Relaxed structures: Pmmn CuTe(001) on Pa-3 FeS2(100)

7 cells of CuTe(001) on 3 of FeS2(100), with [2-10] along [011]; the film is strained by +1.3% and −3.5% in the plane and +1.2% along its normal. The learned potential PET-MAD placed the film on the substrate, for up to three pairs of terminations. DFT then relaxed up to 6 Å on each side of the interface, with the rest of the substrate held and the rest of the film rigid, and the same atoms of each slab alone.

The interface (28 Cu, 54 Fe, 108 S and 28 Te atoms), relaxed in r2SCAN+rVV10:
218
Lattice="5.3892 5.3892 0 -10.7784 5.3892 0 0 0 50.4" pbc="T T F"
S -0.646 2.061 6.893
S -7.442 4.755 6.897
S -2.053 4.755 6.897
S 3.337 4.755 6.897
S -6.035 7.45 6.893
S -0.646 7.45 6.893
Fe -0.049 0.066 7.613
Fe -2.644 2.758 7.614
Fe 2.745 2.758 7.614
Fe -5.438 5.455 7.613
Fe -0.049 5.455 7.613
Fe -2.644 8.147 7.614
S -4.759 3.357 8.031
S 0.63 3.357 8.031
S -8.715 6.05 8.033
S -3.325 6.05 8.033
S 2.064 6.05 8.033
S -4.759 8.746 8.031
S -0.619 0.629 9.565
S -2.073 3.322 9.565
S 3.316 3.322 9.565
S -6.009 6.018 9.565
S -0.619 6.018 9.565
S -2.073 8.711 9.565
Fe -0.005 2.689 10.176
Fe -8.074 5.382 10.178
Fe -2.685 5.382 10.178
Fe 2.704 5.382 10.178
Fe -5.394 8.078 10.176
Fe -0.005 8.078 10.176
S -3.321 2.064 10.792
S -4.76 4.759 10.793
S 0.629 4.759 10.793
S -8.711 7.453 10.792
S -3.321 7.453 10.792
S -4.76 10.148 10.793
S -0.619 2.075 12.237
S -7.465 4.77 12.237
S -2.076 4.77 12.237
S 3.314 4.77 12.237
S -6.008 7.465 12.237
S -0.619 7.465 12.237
Fe 0 0 12.856
Fe -2.695 2.695 12.856
Fe 2.695 2.695 12.856
Fe -5.389 5.389 12.856
Fe 0 5.389 12.856
Fe -2.695 8.084 12.856
S -4.77 3.314 13.475
S 0.619 3.314 13.475
S -8.703 6.008 13.475
S -3.314 6.008 13.475
S 2.075 6.008 13.475
S -4.77 8.703 13.475
S -0.619 0.619 14.931
S -2.075 3.314 14.931
S 3.314 3.314 14.931
S -6.008 6.008 14.931
S -0.619 6.008 14.931
S -2.075 8.703 14.931
Fe -5.389 2.695 15.55
Fe 0 2.695 15.55
Fe -8.084 5.389 15.55
Fe -2.695 5.389 15.55
Fe 2.695 5.389 15.55
Fe -5.389 8.084 15.55
S -3.314 2.075 16.169
S 2.075 2.075 16.169
S -4.77 4.77 16.169
S 0.619 4.77 16.169
S -3.314 7.465 16.169
S -4.77 10.159 16.169
S -0.619 2.075 17.626
S -7.465 4.77 17.626
S -2.076 4.77 17.626
S 3.314 4.77 17.626
S -6.008 7.465 17.626
S -0.619 7.465 17.626
Fe 0 0 18.245
Fe -2.695 2.695 18.245
Fe 2.695 2.695 18.245
Fe -5.389 5.389 18.245
Fe 0 5.389 18.245
Fe -2.695 8.084 18.245
S -4.77 3.314 18.864
S 0.619 3.314 18.864
S -8.703 6.008 18.864
S -3.314 6.008 18.864
S 2.075 6.008 18.864
S -4.77 8.703 18.864
S -0.619 0.619 20.32
S -2.075 3.314 20.32
S 3.314 3.314 20.32
S -6.008 6.008 20.32
S -0.619 6.008 20.32
S -2.075 8.703 20.32
Fe -5.389 2.695 20.939
Fe 0 2.695 20.939
Fe -8.084 5.389 20.939
Fe -2.695 5.389 20.939
Fe 2.695 5.389 20.939
Fe -5.389 8.084 20.939
S -3.314 2.075 21.559
S 2.075 2.075 21.559
S -4.77 4.77 21.559
S 0.619 4.77 21.559
S -3.314 7.465 21.559
S -4.77 10.159 21.559
S -0.619 2.075 23.015
S -7.465 4.77 23.015
S -2.076 4.77 23.015
S 3.314 4.77 23.015
S -6.008 7.465 23.015
S -0.619 7.465 23.015
Fe 0 0 23.634
Fe -2.695 2.695 23.634
Fe 2.695 2.695 23.634
Fe -5.389 5.389 23.634
Fe 0 5.389 23.634
Fe -2.695 8.084 23.634
S -4.77 3.314 24.253
S 0.619 3.314 24.253
S -8.703 6.008 24.253
S -3.314 6.008 24.253
S 2.075 6.008 24.253
S -4.77 8.703 24.253
S -0.624 0.62 25.696
S -2.071 3.315 25.697
S -6.013 6.01 25.701
S -0.625 6.011 25.698
S -7.458 8.704 25.697
S -2.069 8.706 25.7
Fe -0.003 2.689 26.315
Fe -8.084 5.386 26.325
Fe -2.693 5.385 26.323
Fe 2.695 5.385 26.322
Fe -5.387 8.082 26.327
Fe 0.001 8.08 26.327
S -3.321 2.063 26.937
S -4.767 4.76 26.938
S 0.623 4.759 26.929
S -8.705 7.453 26.932
S -3.315 7.457 26.937
S -4.764 10.149 26.936
S -0.632 2.033 28.433
S 3.329 4.729 28.448
S -7.454 4.735 28.464
S -2.066 4.728 28.452
S -6.014 7.43 28.464
S -0.626 7.426 28.463
Fe -2.735 2.63 28.914
Fe -5.348 5.329 28.915
Fe 0.044 5.323 28.907
Fe -8.123 8.023 28.908
Fe -2.734 8.024 28.917
Fe -5.346 10.722 28.915
S 0.656 3.338 29.555
S -4.744 3.352 29.612
S 2.06 6.031 29.601
S -8.745 6.057 29.591
S -3.361 6.051 29.572
S -4.718 8.748 29.596
Te -0.314 0.832 32.589
Te -7.043 5.373 32.581
Te -6.546 8.517 32.595
Te -2.503 7.717 32.663
Te 0.451 3.951 32.813
Te -3.199 4.588 32.764
Te 1.241 6.977 32.792
Cu -9.092 5.822 34.16
Cu -4.532 8.066 34.198
Cu -5.183 5.063 34.342
Cu -2.164 1.189 34.382
Cu 2.418 3.471 34.384
Cu -0.668 7.35 34.457
Cu -1.398 4.261 34.554
Cu -7.534 3.957 34.813
Cu -6.819 6.908 34.798
Cu -6.019 10.032 34.779
Cu 0.126 2.28 34.915
Cu -2.938 6.215 34.936
Cu -3.723 3.084 34.993
Cu 0.924 5.457 35.009
Te -4.105 9.647 36.432
Te -4.899 6.643 36.524
Te -8.697 7.29 36.527
Te -1.767 2.672 36.635
Te -5.67 3.565 36.584
Te 2.891 4.973 36.571
Te -1.037 5.844 36.657
Te -0.245 0.801 39.871
Te 0.524 3.88 39.871
Te -3.325 4.65 39.871
Te -7.174 5.42 39.871
Te 1.294 6.96 39.871
Te -2.555 7.73 39.871
Te -6.404 8.5 39.871
Cu -2.168 1.197 41.547
Cu 2.451 3.506 41.547
Cu -1.398 4.276 41.547
Cu -5.248 5.046 41.547
Cu -9.097 5.816 41.547
Cu -0.628 7.356 41.547
Cu -4.478 8.126 41.547
Cu 0.135 2.346 42.071
Cu -3.714 3.116 42.071
Cu -7.563 3.886 42.071
Cu 0.905 5.426 42.071
Cu -2.944 6.196 42.071
Cu -6.793 6.966 42.071
Cu -6.024 10.045 42.071
Te -1.789 2.727 43.754
Te -5.638 3.496 43.754
Te 2.83 5.036 43.754
Te -1.019 5.806 43.754
Te -4.869 6.576 43.754
Te -8.718 7.346 43.754
Te -4.099 9.656 43.754

The strained slab of Pmmn CuTe(001) alone (28 Cu and 28 Te atoms), relaxed in r2SCAN+rVV10:
56
Lattice="5.3892 5.3892 0 -10.7784 5.3892 0 0 0 24" pbc="T T F"
Te -0.243 0.784 6.502
Te 0.527 3.861 6.506
Te -3.322 4.633 6.506
Te -7.171 5.404 6.505
Te 1.293 6.942 6.503
Te -2.554 7.708 6.505
Te -6.403 8.478 6.506
Cu -2.171 1.163 8.179
Cu 2.453 3.485 8.182
Cu -1.397 4.245 8.182
Cu -5.249 5.012 8.183
Cu -9.099 5.777 8.181
Cu -0.628 7.333 8.184
Cu -4.475 8.106 8.182
Cu 0.14 2.313 8.71
Cu -3.707 3.088 8.713
Cu -7.556 3.862 8.715
Cu 0.911 5.409 8.713
Cu -2.939 6.173 8.712
Cu -6.788 6.942 8.71
Cu -6.017 10.027 8.714
Te -1.78 2.709 10.379
Te -5.63 3.479 10.382
Te 2.833 5.014 10.381
Te -1.017 5.784 10.379
Te -4.865 6.557 10.377
Te -8.711 7.328 10.376
Te -4.093 9.635 10.383
Te -0.244 0.785 13.574
Te 0.526 3.865 13.574
Te -3.323 4.634 13.574
Te -7.173 5.404 13.574
Te 1.296 6.944 13.574
Te -2.553 7.714 13.574
Te -6.403 8.484 13.574
Cu -2.166 1.181 15.25
Cu 2.453 3.491 15.25
Cu -1.396 4.261 15.25
Cu -5.246 5.03 15.25
Cu -9.095 5.8 15.25
Cu -0.626 7.34 15.25
Cu -4.476 8.11 15.25
Cu 0.137 2.331 15.774
Cu -3.712 3.1 15.774
Cu -7.562 3.87 15.774
Cu 0.907 5.41 15.774
Cu -2.942 6.18 15.774
Cu -6.792 6.95 15.774
Cu -6.022 10.03 15.774
Te -1.787 2.711 17.457
Te -5.637 3.481 17.457
Te 2.832 5.021 17.457
Te -1.017 5.79 17.457
Te -4.867 6.56 17.457
Te -8.716 7.33 17.457
Te -4.097 9.64 17.457
